Relaxed surfaces of MgTi2N3 (Pnma)

Miller indices refer to the conventional cell with roughly a = 6.1 Å, b = 4.3 Å, c = 9.1 Å. A slab's termination, or an adsorbate's site, needn't be the most stable one. Unless it was free, the lattice is the bulk crystal's, which may come from another functional.

A (010) slab with O added as an adsorbate (12 Mg, 36 N, 1 O and 24 Ti atoms), relaxed in r2SCAN with the first 36 atoms held:
73
Lattice="6.0036 0 0 0 8.9895 0 0 0 25.3089" pbc="T T F"
N 0.838 0.798 6.006
N 3.839 3.697 6.006
Mg 2.277 5.207 6.023
Mg 5.279 8.278 6.023
N 3.722 0.804 6.13
N 0.72 3.691 6.13
N 0.744 6.731 6.089
N 3.746 6.754 6.089
Ti 2.2 2.178 6.239
Ti 5.202 2.317 6.239
Ti 5.266 5.319 6.229
Ti 2.264 8.166 6.229
Mg 0.715 0.734 8.225
Ti 3.79 0.66 8.224
N 2.234 2.242 8.183
N 5.236 2.253 8.183
Ti 0.788 3.835 8.224
Mg 3.717 3.761 8.225
N 2.205 5.259 8.223
N 5.275 5.259 8.204
Ti 3.762 6.72 8.223
Ti 0.76 6.764 8.223
N 2.273 8.225 8.204
N 5.207 8.226 8.223
N 0.808 0.796 10.337
N 3.72 0.782 10.336
N 0.718 3.713 10.336
N 3.809 3.698 10.337
Ti 5.264 5.286 10.305
Ti 2.262 8.199 10.305
Ti 2.215 2.217 10.376
Ti 5.217 2.278 10.376
Mg 2.277 5.204 10.356
N 0.746 6.74 10.363
N 3.748 6.744 10.363
Mg 5.279 8.281 10.356
Ti 3.747 0.791 12.426
N 2.259 2.237 12.442
Ti 0.785 6.709 12.446
Mg 0.727 0.71 12.466
N 5.253 2.241 12.464
Ti 0.732 3.702 12.459
Mg 3.719 3.776 12.457
N 2.188 5.285 12.474
N 5.287 5.273 12.473
Ti 3.791 6.775 12.45
N 2.285 8.203 12.481
N 5.197 8.19 12.472
N 3.71 0.782 14.55
N 0.807 0.761 14.598
Ti 2.267 2.24 14.641
Ti 5.213 2.204 14.633
N 0.719 3.711 14.623
N 3.799 3.717 14.584
Mg 2.275 5.225 14.589
Ti 5.199 5.156 14.575
N 0.756 6.734 14.618
N 3.767 6.741 14.618
Mg 5.267 8.281 14.616
Ti 2.25 8.368 14.608
Ti 0.758 3.693 16.59
Ti 0.775 6.689 16.561
Ti 3.802 6.798 16.572
N 2.28 8.161 16.64
N 2.203 2.304 16.651
N 5.29 2.284 16.671
N 5.277 5.291 16.65
Mg 0.737 0.715 16.837
Mg 3.727 3.778 16.823
N 2.153 5.291 16.796
N 5.201 8.129 16.806
Ti 3.758 0.789 17.132
O 3.663 0.881 18.76

A (010) slab (12 Mg, 36 N and 24 Ti atoms), relaxed in r2SCAN with the first 36 atoms held:
72
Lattice="6.0036 0 0 0 8.9895 0 0 0 25.3089" pbc="T T F"
N 0.838 0.798 6.006
N 3.839 3.697 6.006
Mg 2.277 5.207 6.023
Mg 5.279 8.278 6.023
N 3.722 0.804 6.13
N 0.72 3.691 6.13
N 0.744 6.731 6.089
N 3.746 6.754 6.089
Ti 2.2 2.178 6.239
Ti 5.202 2.317 6.239
Ti 5.266 5.319 6.229
Ti 2.264 8.166 6.229
Mg 0.715 0.734 8.225
Ti 3.79 0.66 8.224
N 2.234 2.242 8.183
N 5.236 2.253 8.183
Ti 0.788 3.835 8.224
Mg 3.717 3.761 8.225
N 2.205 5.259 8.223
N 5.275 5.259 8.204
Ti 3.762 6.72 8.223
Ti 0.76 6.764 8.223
N 2.273 8.225 8.204
N 5.207 8.226 8.223
N 0.808 0.796 10.337
N 3.72 0.782 10.336
N 0.718 3.713 10.336
N 3.809 3.698 10.337
Ti 5.264 5.286 10.305
Ti 2.262 8.199 10.305
Ti 2.215 2.217 10.376
Ti 5.217 2.278 10.376
Mg 2.277 5.204 10.356
N 0.746 6.74 10.363
N 3.748 6.744 10.363
Mg 5.279 8.281 10.356
N 2.256 2.245 12.446
N 5.257 2.25 12.446
Ti 0.787 6.71 12.432
Ti 3.789 6.774 12.433
Mg 0.724 0.709 12.453
Ti 3.74 0.792 12.505
Ti 0.739 3.703 12.505
Mg 3.726 3.786 12.453
N 2.193 5.291 12.473
N 5.285 5.277 12.473
N 2.283 8.207 12.474
N 5.195 8.193 12.473
N 0.794 0.764 14.586
N 3.728 0.764 14.606
Ti 5.241 2.226 14.586
Ti 2.239 2.27 14.586
N 0.727 3.731 14.607
N 3.796 3.732 14.587
Mg 2.284 5.231 14.585
Ti 5.214 5.152 14.586
N 0.766 6.737 14.627
N 3.768 6.748 14.627
Ti 2.211 8.333 14.585
Mg 5.286 8.255 14.585
Ti 3.737 0.825 16.581
Ti 0.735 3.669 16.58
Ti 0.797 6.672 16.569
Ti 3.799 6.812 16.569
N 2.256 2.236 16.721
N 5.257 2.259 16.72
N 5.282 5.299 16.676
N 2.28 8.187 16.676
Mg 0.722 0.711 16.785
Mg 3.724 3.784 16.785
N 2.162 5.294 16.802
N 5.164 8.191 16.804
